Relaxed crystal structures

TlPrTe2 (R-3m), relaxed in r2SCAN:
{"group": "R-3m", "cell": {"a": 4.603, "c": 24.419}, "sites": [["Tl", "3a", 0, 0, 0], ["Pr", "3b", 0, 0, 0.5], ["Te", "6c", 0, 0, 0.2408]]}

TlBa2BiTe4 (C2/m), relaxed in r2SCAN:
{"group": "C2/m", "cell": {"a": 15.701, "b": 4.793, "c": 8.658, "beta": 102.55}, "sites": [["Tl", "2a", 0, 0, 0], ["Bi", "2d", 0, 0.5, 0.5], ["Ba", "4i", 0.2634, 0, 0.7613], ["Te", "4i", 0.1131, 0, 0.3997], ["Te", "4i", 0.6232, 0, 0.8444]]}

TlBa2BiTe4 (Cmmm), relaxed in r2SCAN:
{"group": "Cmmm", "cell": {"a": 13.744, "b": 9.861, "c": 4.784}, "sites": [["Tl", "2a", 0, 0, 0], ["Bi", "2b", 0.5, 0, 0], ["Ba", "4f", 0.25, 0.25, 0.5], ["Te", "4g", 0.2649, 0, 0], ["Te", "4j", 0, 0.2782, 0.5]]}

TlLaTe2 (P63/mmc), relaxed in r2SCAN:
{"group": "P6_3/mmc", "cell": {"a": 4.653, "c": 16.452}, "sites": [["La", "2a", 0, 0, 0], ["Tl", "2d", "1/3", "2/3", 0.75], ["Te", "4f", "1/3", "2/3", 0.1104]]}

TlLaTe2 (R3m), relaxed in r2SCAN:
{"group": "R3m", "cell": {"a": 4.651, "c": 24.897}, "sites": [["La", "3a", 0, 0, 0], ["Tl", "3a", 0, 0, 0.1701], ["Te", "3a", 0, 0, 0.4057], ["Te", "3a", 0, 0, 0.5928]]}

TlInTe2 (I-42d), relaxed in r2SCAN:
{"group": "I-42d", "cell": {"a": 8.079, "c": 9.476}, "sites": [["In", "4a", 0, 0, 0], ["Tl", "4b", 0, 0, 0.5], ["Te", "8d", 0.1907, 0.25, 0.125]]}

KInTe2 (I-42d), relaxed in r2SCAN:
{"group": "I-42d", "cell": {"a": 8.121, "c": 9.873}, "sites": [["In", "4a", 0, 0, 0], ["K", "4b", 0, 0, 0.5], ["Te", "8d", 0.1823, 0.25, 0.125]]}
